Relaxed surfaces of W3Mg2Na12O17 (P-1)

Miller indices refer to the conventional cell with roughly a = 5.5 Å, b = 5.5 Å, c = 13.1 Å, alpha = 82.0°, beta = 86.0°, gamma = 99.6°. A slab's termination, or an adsorbate's site, needn't be the most stable one. Unless it was free, the lattice is the bulk crystal's, which may come from another functional.

A (-115) slab (10 Mg, 60 Na, 85 O and 15 W atoms), relaxed in r2SCAN+rVV10 with the first 34 atoms held:
170
Lattice="7.154 0 0 -0.8948 24.0825 0 0 0 24.2941" pbc="T T F"
O 2.978 8.513 11.825
O -0.855 24.045 11.901
O 4.371 5.4 12.028
O 5.54 2.978 12.147
W 3.718 3.568 12.147
O 1.896 4.157 12.147
Na 6.671 4.959 12.143
Na 2.329 6.351 12.136
Mg 0.931 9.176 12.142
O 6.225 10.145 12.069
O 1.388 11.275 12.121
W -0.406 12.019 12.146
Na 2.525 13.371 12.136
O 0.239 13.772 12.08
Na 5.438 14.939 12.109
O 3.271 15.609 12.147
O 1.634 18.663 12.095
W -0.206 19.199 12.148
Na 2.69 20.649 12.092
Na 1.345 23.485 12.139
Na 5.107 0.784 12.158
Na 0.765 2.176 12.151
Na 5.196 7.732 12.155
Na 3.851 10.568 12.202
O 4.908 12.555 12.199
Na 1.103 16.279 12.185
O 6.302 17.445 12.214
Na 4.017 17.847 12.158
O 5.154 19.942 12.173
O 0.316 21.073 12.225
Mg 5.61 22.041 12.152
O 3.065 1.735 12.267
O 0.243 7.173 12.393
O 3.563 22.704 12.469
Na -0.311 18.916 7.214
O 0.872 20.967 7.348
O -0.09 6.551 7.353
O 4.244 19.898 7.357
O 2.658 1.497 7.524
O 6.034 3.117 7.484
Na 3.573 3.459 7.511
Na 5.063 7.665 7.529
O 6.044 10.45 7.546
Na 4.016 17.661 7.475
Na 1.208 23.418 7.488
Na 4.839 0.741 7.582
Na 2.261 6.26 7.577
Na 0.854 9.171 7.575
Na 3.746 10.658 7.568
O 1.261 11.578 7.647
Na 2.445 13.52 7.602
Na 1.097 16.371 7.58
O 6.078 16.765 7.552
Na 5.456 21.978 7.572
O 4.929 12.854 7.696
O 0.071 13.899 7.686
Mg 0.833 2.049 7.811
O 1.134 4.233 7.753
O 4.675 5.421 7.829
Mg 5.412 14.979 7.839
O 3.158 22.229 7.762
W 6.514 4.876 7.941
O 1.931 18.624 7.905
W 2.569 20.487 7.919
O 7.102 0.046 7.978
O 2.969 8.508 7.955
W 6.676 12.116 8.031
O 3.314 15.55 8.057
Na 2.957 1.393 9.833
O 6.485 4.971 9.757
O 2.481 6.591 9.842
Na 6.121 17.1 9.804
O 2.592 20.411 9.767
O 5.326 0.568 9.909
O 0.616 1.825 9.859
Na 5.721 2.737 9.921
O 4.845 7.698 9.885
W 3.039 8.459 9.87
Na 5.964 9.694 9.87
O 3.737 10.256 9.857
Na 1.788 11.317 9.904
O 6.686 12.051 9.878
Na 0.322 14.399 9.939
O 5.076 15.031 9.926
W 3.246 15.623 9.924
Mg 1.878 18.363 9.934
Na 4.87 19.913 9.853
Na 0.446 21.298 9.878
O 0.904 23.438 9.897
W 6.251 24.078 9.899
Na 1.558 4.132 9.964
Mg 4.302 5.624 9.963
O 1.17 9.056 9.978
Na 4.422 12.653 9.979
O 2.55 13.866 9.982
O 1.445 16.357 9.966
O 3.769 17.48 10.003
O 5.585 22.199 10.031
Na 3.294 22.757 10.013
Na 0.172 7.052 10.063
O 3.706 3.627 10.194
O -0.147 19.145 10.297
O 6.688 12.073 13.997
O 3.73 3.508 14.1
Na 0.11 0.083 14.231
Mg 3.134 1.511 14.331
Na 5.878 3.003 14.33
Na 3.247 8.46 14.281
O 0.956 9.018 14.264
O 2.773 13.738 14.292
O 5.097 14.861 14.329
O 3.991 17.352 14.312
Na 2.119 18.565 14.315
O 5.372 22.162 14.316
Na 1.715 4.399 14.373
O 6.82 5.31 14.435
O 2.11 6.567 14.385
W 0.29 7.14 14.395
O 5.637 7.779 14.397
Na 6.096 9.92 14.416
Na 1.671 11.305 14.441
Mg 4.663 12.854 14.36
W 3.295 15.595 14.37
O 1.465 16.186 14.368
Na 6.22 16.819 14.356
O -0.145 19.167 14.416
Na 4.753 19.901 14.39
O 2.805 20.962 14.438
Na 0.577 21.523 14.424
W 3.502 22.758 14.424
O 1.696 23.52 14.409
O 4.955 0.544 14.452
O 0.951 2.164 14.537
Na 4.479 5.743 14.461
O 3.95 10.806 14.527
Na 0.42 14.117 14.49
O 3.227 15.668 16.237
O 0.334 7.09 16.316
W -0.135 19.101 16.263
O 3.572 22.71 16.339
W 0.922 2.259 16.353
W 3.972 10.731 16.375
O 4.611 12.593 16.389
O 2.761 1.715 16.466
O 6.302 2.902 16.541
Mg 6.603 5.087 16.483
O 3.383 8.988 16.532
Mg 1.129 16.239 16.455
O 6.47 17.318 16.608
O 1.612 18.363 16.598
O 5.281 19.64 16.647
Na 5.175 0.875 16.717
Na 2.597 6.394 16.712
Na 1.086 9.24 16.723
O 0.463 14.452 16.742
Na 5.444 14.847 16.714
Na 4.097 17.697 16.692
Na 2.795 20.559 16.726
O 0.498 20.768 16.749
Na 5.687 22.047 16.719
Na 3.863 3.676 16.783
O 1.402 4.018 16.81
O 4.778 5.638 16.77
Na 5.333 7.799 16.806
Na 2.525 13.557 16.82
Na 1.478 23.552 16.765
O 0.372 0.584 16.942
O 5.67 10.251 16.946
O 2.298 11.319 16.937
Na -0.302 12.302 17.08

A (011) slab (4 Mg, 24 Na, 34 O and 6 W atoms), relaxed in r2SCAN+rVV10:
68
Lattice="5.6057 0 0 -1.7998 13.158 0 0 0 25.5351" pbc="T T F"
Na 1.908 9.999 7.415
O 3.781 8.854 7.583
O -0.093 11.09 7.667
Na 3.757 12.617 7.868
O 3.925 0.828 8.498
Na 2.579 7.275 8.472
Na 1.897 1.975 8.65
O 0.627 8.633 8.748
W -0.803 9.828 8.734
O -0.224 3.05 9.112
O 3.176 10.817 9.242
Na 0.989 12.27 9.414
O 0.703 0.363 9.792
Mg 3.892 4.217 9.757
O 2.383 5.526 9.836
Na 0.176 6.777 9.94
W 4.752 1.473 10.07
O 3.124 2.573 10.442
O 3.745 7.832 10.41
Na 1.958 9.38 10.541
O -0.196 10.524 10.468
Na 1.082 3.965 10.831
Mg 3.823 11.809 10.994
O 3.988 0.001 11.112
O 4.617 5.323 11.169
W 3 6.47 11.509
O -0.028 2.205 11.645
Na 1.959 1.096 11.741
O 1.414 7.458 11.68
Na -0.715 8.89 11.979
Na 3.902 3.532 12.432
O 3.006 10.388 12.433
Na 1.025 11.508 12.471
O 2.222 5.071 12.637
O -0.998 12.414 12.899
Na 4.727 0.795 13.103
Na 0.198 5.976 13.064
O 3.823 7.097 13.102
Na 1.938 8.595 13.556
Na 1.064 3.231 13.794
O 3.051 2.122 13.89
O -0.191 10.027 13.856
W 3.829 11.015 14.026
O 4.641 4.326 14.423
O 2.212 12.161 14.366
Mg 3.006 5.675 14.541
Na 1.941 0.362 14.704
Na -0.735 8.104 14.994
O -0.101 1.754 15.093
O 1.419 6.961 15.067
O 3.084 9.653 15.125
W 3.877 2.854 15.465
Na 1.048 10.707 15.595
O 2.32 3.964 15.743
O -1.16 11.959 15.699
Mg 4.736 0.11 15.779
Na 0.235 5.215 16.121
O 3.653 6.668 16.293
O 3.247 1.276 16.424
W 2.026 7.657 16.801
O 0.596 8.852 16.787
Na 1.126 2.351 16.885
O 4.703 3.499 17.037
Na -1.355 10.21 17.063
Na 3.072 4.868 17.667
O 1.317 6.395 17.868
O 3.048 8.631 17.952
Na -0.685 7.485 18.12
